Relaxed structures from a DFT study of interstitial Si at the C core of the basal 90° Shockley partial in SiC (P63mc)

They can include metastable forms and reference structures, such as a clean host or a free molecule. Learned potentials proposed many of the starting structures, and made any amorphous part.

The defect in the perfect supercell (C448Si449, charge +2), relaxed in r2SCAN:
897
Lattice="18.6574 -20.1532 -1.5388 18.6574 20.1532 1.5388 0 0 12.3107" pbc="T T T"
Si 18.745 -20.022 -1.389
Si 17.762 -17.594 0.028
C 17.767 -15.72 0.006
Si 15.987 -15.094 0.008
Si 21.331 -15.1 0.007
C 15.991 -13.217 0.003
C 21.324 -13.22 0.003
Si 14.211 -12.586 0.003
Si 19.548 -12.584 0.003
Si 24.879 -12.593 0.003
C 14.214 -10.697 0.002
C 19.546 -10.696 0.002
C 24.876 -10.701 0.002
Si 10.66 -10.076 0.002
Si 15.991 -10.07 0.002
Si 21.324 -10.071 0.002
Si 26.653 -10.079 0.002
C 10.661 -8.189 0.002
C 15.991 -8.186 0.002
C 21.322 -8.186 0.002
C 26.652 -8.191 0.002
Si 7.11 -7.564 0.002
Si 12.438 -7.556 0.002
Si 17.768 -7.553 0.002
Si 23.099 -7.556 0.002
Si 28.427 -7.563 0.002
C 7.11 -5.667 0.002
C 12.438 -5.663 0.002
C 17.768 -5.662 0.002
C 23.099 -5.663 0.002
C 28.428 -5.666 0.002
Si 31.976 -5.056 0.005
Si 5.337 -5.049 0.003
Si 10.663 -5.041 0.002
Si 15.992 -5.038 0.002
Si 21.321 -5.038 0.002
Si 26.649 -5.042 0.002
C 5.334 -3.155 0.003
C 10.662 -3.153 0.002
C 15.992 -3.151 0.002
C 21.322 -3.151 0.002
C 26.651 -3.153 0.002
C 31.972 -3.157 0.009
Si 3.564 -2.534 0.006
Si 8.888 -2.523 0.002
Si 14.216 -2.521 0.002
Si 19.544 -2.52 0.002
Si 24.872 -2.521 0.002
Si 30.192 -2.527 0.006
C 3.543 -0.629 0
C 8.884 -0.627 0.002
C 14.214 -0.627 0.002
C 19.545 -0.627 0.002
C 24.875 -0.627 0.002
C 30.195 -0.628 0.006
C 35.547 -0.599 -0.013
Si 5.341 0 0.001
Si 10.664 -0.003 0.002
Si 15.992 -0.004 0.002
Si 21.321 -0.004 0.002
Si 26.647 -0.003 0.003
Si 31.949 0.005 0.018
C 18.658 -18.261 1.543
Si 20.441 -17.623 1.545
C 15.102 -15.733 1.542
C 20.435 -15.734 1.541
Si 18.662 -15.098 1.546
C 13.326 -13.224 1.541
C 18.658 -13.218 1.542
C 23.988 -13.226 1.541
Si 16.88 -12.584 1.542
Si 22.215 -12.588 1.542
C 11.549 -10.701 1.541
C 16.88 -10.696 1.541
C 22.211 -10.698 1.541
Si 13.325 -10.073 1.541
Si 18.657 -10.07 1.541
Si 23.989 -10.075 1.541
C 7.997 -8.192 1.541
C 13.326 -8.188 1.541
C 18.657 -8.186 1.541
C 23.987 -8.188 1.541
C 29.316 -8.194 1.541
Si 9.774 -7.559 1.541
Si 15.103 -7.554 1.541
Si 20.434 -7.554 1.541
Si 25.763 -7.559 1.541
C 9.774 -5.665 1.541
C 15.103 -5.662 1.541
C 20.434 -5.662 1.541
C 25.764 -5.665 1.541
C 31.091 -5.67 1.543
Si 8 -5.043 1.541
Si 13.327 -5.039 1.541
Si 18.657 -5.038 1.541
Si 23.985 -5.04 1.541
Si 29.312 -5.046 1.542
C 7.998 -3.153 1.541
C 13.327 -3.152 1.541
C 18.657 -3.151 1.541
C 23.987 -3.152 1.541
C 29.313 -3.155 1.544
Si 6.226 -2.525 1.542
Si 11.552 -2.521 1.54
Si 16.88 -2.52 1.541
Si 22.209 -2.521 1.541
Si 27.534 -2.523 1.543
Si 32.862 -2.534 1.543
C 6.217 -0.628 1.539
C 11.549 -0.627 1.54
C 16.88 -0.627 1.541
C 22.21 -0.627 1.541
C 27.538 -0.628 1.542
C 32.879 -0.629 1.532
Si 8.001 -0.003 1.54
Si 13.328 -0.004 1.54
Si 18.657 -0.004 1.541
Si 23.985 -0.003 1.541
Si 29.306 -0.001 1.546
C 2.67 1.892 1.543
C 7.996 1.886 1.541
C 13.326 1.884 1.54
C 18.657 1.884 1.541
C 23.987 1.885 1.541
C 29.316 1.886 1.542
C 34.65 1.903 1.541
Si 4.455 2.526 1.544
Si 9.777 2.517 1.541
Si 15.104 2.514 1.541
Si 20.433 2.514 1.541
Si 25.761 2.517 1.541
Si 31.083 2.526 1.546
C 4.444 4.417 1.541
C 9.772 4.411 1.541
C 15.102 4.408 1.541
C 20.434 4.408 1.541
C 25.765 4.41 1.541
C 31.094 4.416 1.542
Si 7.999 5.037 1.541
Si 13.326 5.031 1.541
Si 18.657 5.029 1.541
Si 23.986 5.033 1.541
Si 29.312 5.041 1.542
C 7.995 6.925 1.541
C 13.325 6.92 1.541
C 18.657 6.918 1.541
C 23.989 6.921 1.541
C 29.318 6.926 1.541
Si 16.88 7.545 1.541
Si 22.211 7.548 1.541
Si 11.549 7.551 1.541
Si 27.539 7.556 1.541
C 11.547 9.446 1.541
C 16.88 9.441 1.541
C 22.213 9.443 1.542
C 27.542 9.45 1.541
Si 13.323 10.062 1.541
Si 18.658 10.057 1.541
Si 23.99 10.066 1.542
C 18.659 11.949 1.542
C 13.322 11.953 1.542
C 23.991 11.957 1.542
Si 15.098 12.568 1.545
Si 20.441 12.568 1.541
C 20.446 14.464 1.541
Si 18.659 -20.147 1.566
C 0.913 -0.635 1.578
Si 2.698 0.005 1.557
Si 34.626 0.028 1.575
C 15.096 14.464 1.551
Si 18.668 15.049 1.557
C 18.687 16.934 1.592
Si 16.873 17.491 1.551
Si 17.767 -17.62 3.08
C 17.769 -15.733 3.08
Si 15.99 -15.102 3.08
Si 21.329 -15.106 3.08
C 15.992 -13.221 3.08
C 21.323 -13.223 3.08
Si 14.212 -12.589 3.08
Si 19.549 -12.584 3.08
Si 24.879 -12.594 3.08
C 14.215 -10.698 3.08
C 19.546 -10.696 3.08
C 24.876 -10.701 3.08
Si 10.66 -10.077 3.08
Si 15.991 -10.07 3.08
Si 21.324 -10.071 3.08
Si 26.653 -10.079 3.08
C 10.662 -8.19 3.08
C 15.991 -8.186 3.08
C 21.322 -8.186 3.08
C 26.652 -8.191 3.08
Si 7.11 -7.563 3.08
Si 12.438 -7.556 3.08
Si 17.768 -7.554 3.08
Si 23.099 -7.556 3.08
Si 28.427 -7.563 3.08
C 7.11 -5.667 3.08
C 12.438 -5.663 3.08
C 17.768 -5.662 3.079
C 23.099 -5.663 3.08
C 28.427 -5.667 3.08
Si 31.978 -5.051 3.081
Si 5.337 -5.047 3.081
Si 10.663 -5.041 3.08
Si 15.992 -5.038 3.079
Si 21.321 -5.038 3.079
Si 26.649 -5.042 3.08
C 5.337 -3.155 3.081
C 10.662 -3.153 3.079
C 15.992 -3.151 3.079
C 21.322 -3.151 3.079
C 26.65 -3.153 3.081
C 31.981 -3.156 3.081
Si 3.568 -2.528 3.084
Si 8.889 -2.522 3.079
Si 14.216 -2.521 3.079
Si 19.544 -2.52 3.079
Si 24.872 -2.522 3.08
Si 30.199 -2.526 3.081
C 3.564 -0.628 3.085
C 8.885 -0.627 3.078
C 14.214 -0.627 3.079
C 19.545 -0.627 3.079
C 24.875 -0.627 3.08
C 30.209 -0.628 3.078
C 35.543 -0.629 3.072
Si 5.345 -0.001 3.083
Si 10.665 -0.003 3.079
Si 15.992 -0.004 3.079
Si 21.321 -0.004 3.08
Si 26.648 -0.003 3.081
Si 31.977 0 3.084
C 5.333 1.887 3.081
C 10.661 1.885 3.079
C 15.991 1.884 3.079
C 21.322 1.884 3.079
C 26.652 1.885 3.08
C 31.983 1.888 3.08
Si 7.115 2.52 3.08
Si 12.44 2.515 3.079
Si 17.768 2.513 3.079
Si 23.097 2.515 3.08
Si 28.423 2.52 3.081
Si 33.75 2.533 3.088
C 7.108 4.413 3.08
C 12.437 4.409 3.08
C 17.768 4.408 3.079
C 23.1 4.409 3.08
C 28.429 4.412 3.08
Si 5.337 5.042 3.081
Si 10.663 5.034 3.08
Si 15.991 5.029 3.079
Si 21.322 5.03 3.08
Si 26.649 5.036 3.08
Si 31.978 5.046 3.081
C 10.66 6.922 3.08
C 15.991 6.918 3.08
C 21.323 6.919 3.08
C 26.653 6.923 3.08
Si 14.214 7.547 3.08
Si 19.546 7.546 3.08
Si 8.885 7.555 3.08
Si 24.875 7.552 3.08
Si 30.203 7.561 3.08
C 8.883 9.449 3.08
C 14.213 9.442 3.08
C 19.547 9.441 3.08
C 24.878 9.447 3.08
Si 10.659 10.069 3.08
Si 15.99 10.056 3.081
Si 21.325 10.061 3.081
Si 26.654 10.072 3.08
C 15.989 11.946 3.083
C 21.326 11.953 3.082
Si 12.434 12.584 3.081
Si 17.766 12.567 3.084
Si 23.104 12.584 3.08
C 17.763 14.463 3.089
C 23.104 14.483 3.081
Si 15.984 15.074 3.09
Si 21.331 15.097 3.082
C 15.981 16.977 3.097
C 21.335 16.997 3.085
Si 19.563 17.599 3.102
Si 18.659 -20.147 4.594
C 18.658 -18.261 4.617
Si 20.441 -17.623 4.614
C 15.102 -15.733 4.617
C 20.435 -15.734 4.618
Si 18.662 -15.098 4.614
C 13.326 -13.224 4.618
C 18.658 -13.218 4.617
C 23.988 -13.226 4.618
Si 16.88 -12.584 4.617
Si 22.215 -12.588 4.617
C 11.55 -10.701 4.618
C 16.88 -10.696 4.618
C 22.211 -10.698 4.618
Si 13.325 -10.073 4.618
Si 18.657 -10.07 4.618
Si 23.989 -10.075 4.618
C 7.997 -8.192 4.618
C 13.326 -8.188 4.618
C 18.657 -8.186 4.618
C 23.987 -8.188 4.619
C 29.316 -8.193 4.619
Si 9.774 -7.559 4.618
Si 15.103 -7.554 4.618
Si 20.434 -7.554 4.618
Si 25.763 -7.559 4.618
C 9.774 -5.665 4.618
C 15.103 -5.662 4.618
C 20.434 -5.662 4.618
C 25.763 -5.665 4.619
C 31.091 -5.669 4.619
Si 8.001 -5.044 4.618
Si 13.327 -5.039 4.618
Si 18.656 -5.038 4.618
Si 23.985 -5.04 4.619
Si 29.313 -5.045 4.619
C 8 -3.154 4.618
C 13.327 -3.152 4.618
C 18.657 -3.151 4.618
C 23.986 -3.152 4.619
C 29.316 -3.154 4.619
Si 6.23 -2.524 4.618
Si 11.552 -2.521 4.618
Si 16.88 -2.52 4.618
Si 22.208 -2.521 4.618
Si 27.536 -2.523 4.619
Si 32.867 -2.529 4.619
C 0.894 -0.629 4.619
C 6.225 -0.628 4.618
C 11.549 -0.627 4.618
C 16.88 -0.627 4.618
C 22.21 -0.627 4.618
C 27.543 -0.627 4.619
C 32.874 -0.629 4.619
Si 2.677 0.001 4.618
Si 8.004 -0.002 4.618
Si 13.328 -0.004 4.618
Si 18.656 -0.004 4.618
Si 23.984 -0.003 4.618
Si 29.314 -0.002 4.619
Si 34.64 0.002 4.619
C 2.667 1.888 4.619
C 7.998 1.886 4.618
C 13.326 1.884 4.618
C 18.657 1.884 4.618
C 23.987 1.885 4.618
C 29.318 1.886 4.619
C 34.65 1.889 4.619
Si 4.45 2.523 4.618
Si 9.777 2.517 4.618
Si 15.104 2.514 4.618
Si 20.433 2.514 4.618
Si 25.76 2.517 4.619
Si 31.087 2.523 4.619
C 4.443 4.415 4.618
C 9.773 4.411 4.619
C 15.102 4.408 4.618
C 20.434 4.408 4.618
C 25.764 4.411 4.619
C 31.095 4.414 4.619
Si 8 5.038 4.619
Si 13.326 5.031 4.619
Si 18.657 5.029 4.618
Si 23.986 5.033 4.619
Si 29.313 5.04 4.619
C 7.996 6.925 4.619
C 13.325 6.92 4.619
C 18.657 6.918 4.619
C 23.988 6.921 4.619
C 29.318 6.926 4.619
Si 16.88 7.545 4.619
Si 22.211 7.549 4.619
Si 11.549 7.551 4.619
Si 27.54 7.556 4.619
C 11.547 9.446 4.619
C 16.881 9.44 4.619
C 22.213 9.444 4.619
C 27.542 9.45 4.619
Si 13.324 10.064 4.619
Si 18.659 10.059 4.62
Si 23.989 10.068 4.619
C 13.323 11.955 4.619
C 18.659 11.951 4.621
C 23.99 11.959 4.619
Si 15.099 12.575 4.621
Si 20.436 12.581 4.619
C 15.098 14.475 4.625
C 20.435 14.482 4.618
Si 18.658 15.094 4.621
C 18.657 16.995 4.626
Si 16.881 17.617 4.623
Si 17.761 -17.594 6.132
Si 33.75 2.533 6.149
C 17.767 -15.72 6.153
Si 15.987 -15.094 6.152
Si 21.331 -15.1 6.152
C 15.991 -13.217 6.156
C 21.324 -13.22 6.156
Si 14.211 -12.586 6.156
Si 19.548 -12.584 6.156
Si 24.879 -12.593 6.157
C 14.214 -10.697 6.157
C 19.546 -10.696 6.157
C 24.876 -10.701 6.157
Si 10.66 -10.076 6.157
Si 15.991 -10.07 6.157
Si 21.324 -10.071 6.157
Si 26.653 -10.079 6.157
C 10.662 -8.19 6.157
C 15.991 -8.186 6.157
C 21.322 -8.187 6.157
C 26.652 -8.191 6.157
Si 7.11 -7.563 6.157
Si 12.438 -7.557 6.157
Si 17.768 -7.553 6.157
Si 23.099 -7.556 6.157
Si 28.427 -7.563 6.157
C 7.11 -5.667 6.157
C 12.438 -5.663 6.157
C 17.768 -5.662 6.157
C 23.099 -5.663 6.157
C 28.427 -5.667 6.157
Si 31.978 -5.051 6.156
Si 5.337 -5.047 6.156
Si 10.663 -5.041 6.157
Si 15.992 -5.038 6.157
Si 21.321 -5.038 6.157
Si 26.649 -5.042 6.157
C 5.337 -3.155 6.155
C 10.662 -3.153 6.157
C 15.992 -3.151 6.157
C 21.322 -3.151 6.157
C 26.65 -3.153 6.156
C 31.981 -3.156 6.156
Si 3.568 -2.528 6.153
Si 8.889 -2.522 6.157
Si 14.216 -2.521 6.157
Si 19.544 -2.52 6.157
Si 24.872 -2.522 6.157
Si 30.199 -2.526 6.157
C 3.564 -0.628 6.152
C 8.885 -0.627 6.158
C 14.214 -0.627 6.157
C 19.545 -0.627 6.157
C 24.875 -0.627 6.157
C 30.209 -0.628 6.159
C 35.543 -0.629 6.166
Si 5.345 -0.001 6.154
Si 10.665 -0.003 6.158
Si 15.992 -0.004 6.157
Si 21.321 -0.004 6.157
Si 26.648 -0.003 6.156
Si 31.977 0 6.154
C 5.333 1.887 6.156
C 10.661 1.885 6.157
C 15.991 1.884 6.157
C 21.322 1.884 6.157
C 26.652 1.885 6.157
C 31.983 1.888 6.158
Si 7.115 2.52 6.157
Si 12.44 2.515 6.157
Si 17.768 2.513 6.157
Si 23.097 2.515 6.157
Si 28.423 2.52 6.156
C 7.108 4.413 6.157
C 12.437 4.409 6.157
C 17.768 4.408 6.157
C 23.1 4.409 6.157
C 28.429 4.412 6.157
Si 5.336 5.042 6.156
Si 10.663 5.034 6.157
Si 15.991 5.029 6.157
Si 21.322 5.03 6.157
Si 26.649 5.036 6.157
Si 31.978 5.046 6.156
C 10.66 6.922 6.157
C 15.991 6.918 6.157
C 21.323 6.919 6.157
C 26.653 6.924 6.157
Si 14.214 7.548 6.157
Si 19.546 7.546 6.157
Si 8.885 7.555 6.157
Si 24.875 7.552 6.157
Si 30.204 7.561 6.157
C 8.883 9.449 6.157
C 14.214 9.444 6.157
C 19.548 9.441 6.157
C 24.878 9.447 6.157
Si 10.66 10.07 6.157
Si 15.992 10.06 6.157
Si 21.324 10.064 6.157
Si 26.654 10.072 6.157
C 15.992 11.951 6.157
C 21.324 11.957 6.157
Si 12.434 12.585 6.157
Si 17.768 12.578 6.157
Si 23.102 12.587 6.157
C 17.767 14.479 6.157
C 23.101 14.485 6.157
Si 15.989 15.098 6.157
Si 21.327 15.103 6.157
C 15.991 16.997 6.157
C 21.326 16.999 6.157
Si 19.552 17.622 6.157
Si 18.745 -20.022 7.549
C 18.665 -18.209 7.684
Si 20.465 -17.595 7.688
C 15.1 -15.721 7.692
C 20.439 -15.721 7.696
Si 18.661 -15.094 7.693
C 13.324 -13.221 7.696
C 18.657 -13.218 7.696
C 23.988 -13.225 7.696
Si 16.879 -12.583 7.695
Si 22.215 -12.587 7.695
C 11.549 -10.7 7.696
C 16.88 -10.696 7.696
C 22.211 -10.697 7.696
Si 13.325 -10.073 7.696
Si 18.657 -10.07 7.696
Si 23.989 -10.075 7.696
C 7.997 -8.192 7.696
C 13.326 -8.187 7.696
C 18.657 -8.186 7.696
C 23.987 -8.188 7.696
C 29.316 -8.194 7.696
Si 9.774 -7.559 7.696
Si 15.103 -7.554 7.696
Si 20.434 -7.554 7.696
Si 25.763 -7.559 7.696
C 9.774 -5.665 7.696
C 15.103 -5.662 7.696
C 20.433 -5.662 7.696
C 25.764 -5.665 7.696
C 31.091 -5.67 7.694
Si 8 -5.043 7.695
Si 13.327 -5.039 7.696
Si 18.657 -5.038 7.696
Si 23.985 -5.04 7.696
Si 29.312 -5.046 7.695
C 7.998 -3.153 7.696
C 13.327 -3.152 7.696
C 18.657 -3.151 7.696
C 23.987 -3.152 7.696
C 29.313 -3.155 7.694
Si 6.226 -2.525 7.695
Si 11.552 -2.521 7.696
Si 16.88 -2.52 7.696
Si 22.209 -2.521 7.696
Si 27.534 -2.523 7.695
Si 32.862 -2.534 7.694
C 0.913 -0.635 7.659
C 6.217 -0.628 7.697
C 11.549 -0.627 7.696
C 16.88 -0.627 7.696
C 22.21 -0.627 7.696
C 27.538 -0.628 7.695
C 32.879 -0.629 7.705
Si 2.698 0.005 7.68
Si 8.001 -0.003 7.697
Si 13.328 -0.004 7.696
Si 18.657 -0.004 7.696
Si 23.985 -0.003 7.696
Si 29.306 -0.001 7.692
Si 34.626 0.028 7.662
C 2.67 1.892 7.694
C 7.996 1.886 7.696
C 13.326 1.884 7.696
C 18.657 1.884 7.696
C 23.987 1.885 7.696
C 29.316 1.886 7.695
C 34.65 1.903 7.697
Si 4.455 2.526 7.693
Si 9.777 2.517 7.696
Si 15.104 2.514 7.696
Si 20.433 2.514 7.696
Si 25.761 2.517 7.696
Si 31.083 2.526 7.691
C 4.444 4.417 7.695
C 9.772 4.411 7.696
C 15.102 4.408 7.696
C 20.434 4.408 7.696
C 25.765 4.411 7.696
C 31.094 4.416 7.695
Si 7.999 5.037 7.696
Si 13.326 5.031 7.696
Si 18.657 5.029 7.696
Si 23.986 5.033 7.696
Si 29.312 5.041 7.696
C 7.995 6.925 7.696
C 13.325 6.92 7.696
C 18.657 6.918 7.696
C 23.988 6.921 7.696
C 29.318 6.926 7.696
Si 16.88 7.545 7.696
Si 22.211 7.549 7.695
Si 11.549 7.551 7.696
Si 27.539 7.556 7.696
C 11.547 9.446 7.696
C 16.881 9.44 7.695
C 22.213 9.444 7.695
C 27.542 9.45 7.696
Si 13.324 10.064 7.696
Si 18.659 10.059 7.695
Si 23.989 10.068 7.696
C 13.323 11.955 7.695
C 18.659 11.951 7.694
C 23.99 11.959 7.695
Si 15.099 12.575 7.693
Si 20.436 12.581 7.696
C 15.098 14.475 7.69
C 20.435 14.482 7.696
Si 18.658 15.094 7.693
C 18.657 16.995 7.689
Si 16.881 17.617 7.692
Si 17.768 -17.599 9.235
C 17.769 -15.726 9.235
Si 15.986 -15.095 9.235
Si 21.333 -15.095 9.235
C 15.991 -13.218 9.235
C 21.324 -13.217 9.235
Si 14.211 -12.586 9.235
Si 19.548 -12.583 9.235
Si 24.879 -12.593 9.235
C 14.214 -10.697 9.235
C 19.546 -10.696 9.235
C 24.876 -10.701 9.235
Si 10.66 -10.076 9.235
Si 15.991 -10.07 9.235
Si 21.324 -10.071 9.235
Si 26.653 -10.079 9.235
C 10.661 -8.189 9.235
C 15.991 -8.186 9.235
C 21.322 -8.186 9.235
C 26.652 -8.191 9.235
Si 7.11 -7.564 9.234
Si 12.438 -7.556 9.235
Si 17.768 -7.553 9.235
Si 23.099 -7.556 9.235
Si 28.427 -7.563 9.235
C 7.11 -5.667 9.234
C 12.438 -5.663 9.235
C 17.768 -5.662 9.235
C 23.099 -5.663 9.235
C 28.428 -5.666 9.235
Si 31.976 -5.056 9.232
Si 5.337 -5.049 9.234
Si 10.663 -5.041 9.235
Si 15.992 -5.038 9.235
Si 21.321 -5.038 9.235
Si 26.649 -5.042 9.235
C 5.334 -3.155 9.234
C 10.662 -3.152 9.235
C 15.992 -3.151 9.235
C 21.322 -3.151 9.235
C 26.651 -3.153 9.235
C 31.972 -3.157 9.228
Si 3.564 -2.534 9.231
Si 8.888 -2.523 9.235
Si 14.216 -2.521 9.235
Si 19.544 -2.52 9.235
Si 24.872 -2.522 9.235
Si 30.192 -2.527 9.231
C 3.543 -0.629 9.237
C 8.884 -0.627 9.235
C 14.214 -0.627 9.235
C 19.545 -0.627 9.235
C 24.875 -0.627 9.235
C 30.195 -0.628 9.232
Si 5.341 0 9.236
Si 10.664 -0.003 9.235
Si 15.992 -0.004 9.235
Si 21.321 -0.004 9.235
Si 26.647 -0.003 9.234
Si 31.949 0.005 9.219
C 5.331 1.887 9.235
C 10.661 1.885 9.235
C 15.991 1.884 9.235
C 21.322 1.884 9.235
C 26.652 1.885 9.235
C 31.979 1.891 9.233
Si 7.115 2.52 9.234
Si 12.44 2.515 9.235
Si 17.768 2.513 9.235
Si 23.097 2.515 9.235
Si 28.423 2.52 9.234
Si 33.736 2.558 9.216
C 7.108 4.413 9.235
C 12.437 4.409 9.235
C 17.768 4.408 9.235
C 23.1 4.409 9.235
C 28.43 4.412 9.235
Si 5.337 5.044 9.233
Si 10.662 5.034 9.235
Si 15.991 5.029 9.235
Si 21.322 5.03 9.235
Si 26.649 5.036 9.235
Si 31.973 5.051 9.234
C 10.66 6.922 9.235
C 15.991 6.918 9.235
C 21.323 6.919 9.234
C 26.653 6.924 9.235
Si 14.214 7.547 9.235
Si 19.546 7.545 9.234
Si 8.885 7.555 9.235
Si 24.875 7.552 9.235
Si 30.202 7.562 9.235
C 8.883 9.449 9.235
C 14.213 9.442 9.235
C 19.547 9.441 9.234
C 24.878 9.447 9.234
Si 10.659 10.069 9.235
Si 15.99 10.056 9.233
Si 21.325 10.061 9.233
Si 26.654 10.072 9.235
C 15.989 11.946 9.232
C 21.326 11.953 9.232
Si 12.434 12.584 9.234
Si 17.766 12.567 9.23
Si 23.104 12.584 9.234
C 17.763 14.463 9.226
C 23.104 14.483 9.234
Si 15.984 15.074 9.225
Si 21.331 15.097 9.233
C 15.981 16.977 9.219
C 21.335 16.997 9.23
Si 19.564 17.599 9.213
C 35.547 -0.599 9.25
C 18.688 16.934 10.723
C 18.665 -18.209 10.787
Si 20.465 -17.595 10.782
C 15.1 -15.721 10.778
C 20.439 -15.721 10.774
Si 18.661 -15.094 10.777
C 13.324 -13.221 10.774
C 18.657 -13.218 10.774
C 23.988 -13.225 10.774
Si 16.879 -12.583 10.775
Si 22.215 -12.587 10.775
C 11.549 -10.7 10.774
C 16.88 -10.696 10.774
C 22.211 -10.697 10.774
Si 13.325 -10.073 10.774
Si 18.657 -10.069 10.774
Si 23.989 -10.075 10.774
C 7.997 -8.192 10.774
C 13.326 -8.187 10.774
C 18.657 -8.186 10.774
C 23.987 -8.188 10.774
C 29.316 -8.193 10.774
Si 9.774 -7.559 10.774
Si 15.103 -7.554 10.774
Si 20.434 -7.554 10.774
Si 25.764 -7.559 10.774
C 9.774 -5.665 10.774
C 15.103 -5.662 10.774
C 20.434 -5.662 10.774
C 25.764 -5.665 10.774
C 31.094 -5.67 10.774
Si 8 -5.044 10.774
Si 13.327 -5.039 10.774
Si 18.657 -5.038 10.774
Si 23.986 -5.04 10.774
Si 29.313 -5.046 10.774
C 7.997 -3.153 10.774
C 13.326 -3.152 10.774
C 18.657 -3.151 10.774
C 23.987 -3.152 10.774
C 29.315 -3.154 10.774
Si 32.838 -2.553 10.774
Si 6.226 -2.526 10.774
Si 11.552 -2.521 10.774
Si 16.88 -2.52 10.774
Si 22.209 -2.521 10.774
Si 27.534 -2.523 10.774
C 0.869 -0.599 10.774
C 6.217 -0.628 10.774
C 11.549 -0.627 10.774
C 16.88 -0.627 10.774
C 22.21 -0.627 10.774
C 27.538 -0.627 10.774
C 32.824 -0.635 10.774
Si 2.71 0.028 10.774
Si 8.002 -0.003 10.774
Si 13.328 -0.004 10.774
Si 18.657 -0.004 10.774
Si 23.985 -0.003 10.774
Si 29.305 -0.001 10.774
Si 34.473 0.131 10.774
C 2.665 1.902 10.774
C 7.996 1.886 10.774
C 13.326 1.884 10.774
C 18.657 1.884 10.774
C 23.987 1.885 10.774
C 29.316 1.887 10.774
C 34.634 1.944 10.774
Si 4.46 2.531 10.774
Si 9.776 2.517 10.774
Si 15.104 2.514 10.774
Si 20.433 2.514 10.774
Si 25.761 2.517 10.774
Si 31.082 2.527 10.774
C 4.444 4.419 10.774
C 9.772 4.41 10.774
C 15.102 4.408 10.774
C 20.434 4.408 10.774
C 25.765 4.41 10.774
C 31.095 4.417 10.774
Si 7.999 5.037 10.774
Si 13.326 5.031 10.774
Si 18.657 5.029 10.774
Si 23.986 5.033 10.774
Si 29.312 5.041 10.774
C 7.995 6.925 10.774
C 13.325 6.919 10.774
C 18.657 6.918 10.773
C 23.989 6.921 10.774
C 29.318 6.927 10.774
Si 16.88 7.545 10.774
Si 22.211 7.548 10.773
Si 11.549 7.551 10.774
Si 27.539 7.557 10.774
C 11.547 9.446 10.774
C 16.88 9.441 10.773
C 22.213 9.443 10.773
C 27.542 9.45 10.774
Si 13.323 10.062 10.774
Si 18.658 10.057 10.773
Si 23.99 10.066 10.773
C 18.659 11.949 10.772
C 13.322 11.953 10.773
C 23.991 11.957 10.772
Si 15.098 12.568 10.769
Si 20.442 12.568 10.773
C 15.096 14.464 10.764
C 20.446 14.464 10.773
Si 18.668 15.049 10.757
Si 16.874 17.492 10.764
C 5.331 1.887 12.313
C 10.661 1.885 12.312
C 15.991 1.884 12.312
C 21.322 1.884 12.313
C 26.652 1.885 12.313
C 31.979 1.891 12.315
Si 7.115 2.52 12.313
Si 12.44 2.515 12.312
Si 17.768 2.513 12.312
Si 23.097 2.515 12.313
Si 28.423 2.52 12.314
Si 33.736 2.558 12.332
C 7.108 4.413 12.313
C 12.437 4.409 12.312
C 17.768 4.408 12.312
C 23.1 4.409 12.313
C 28.43 4.412 12.313
Si 5.337 5.044 12.314
Si 10.662 5.034 12.313
Si 15.991 5.029 12.312
Si 21.322 5.03 12.312
Si 26.649 5.036 12.313
Si 31.973 5.051 12.314
C 10.66 6.922 12.313
C 15.991 6.918 12.312
C 21.323 6.919 12.312
C 26.653 6.924 12.313
Si 14.214 7.547 12.313
Si 19.546 7.545 12.312
Si 8.885 7.555 12.313
Si 24.875 7.552 12.312
Si 30.202 7.562 12.313
C 8.883 9.449 12.313
C 14.213 9.443 12.313
C 19.547 9.441 12.312
C 24.877 9.447 12.312
Si 10.659 10.069 12.313
Si 15.99 10.058 12.313
Si 21.326 10.058 12.312
Si 26.653 10.072 12.313
C 15.989 11.95 12.313
C 21.328 11.947 12.312
Si 12.435 12.583 12.313
Si 17.769 12.567 12.313
Si 23.106 12.579 12.312
C 17.768 14.469 12.313
C 23.109 14.476 12.312
Si 15.971 15.049 12.313
Si 21.338 15.076 12.312
C 15.929 16.934 12.313
C 21.344 16.977 12.312
Si 19.561 17.492 12.312
Si 17.768 18.951 12.313
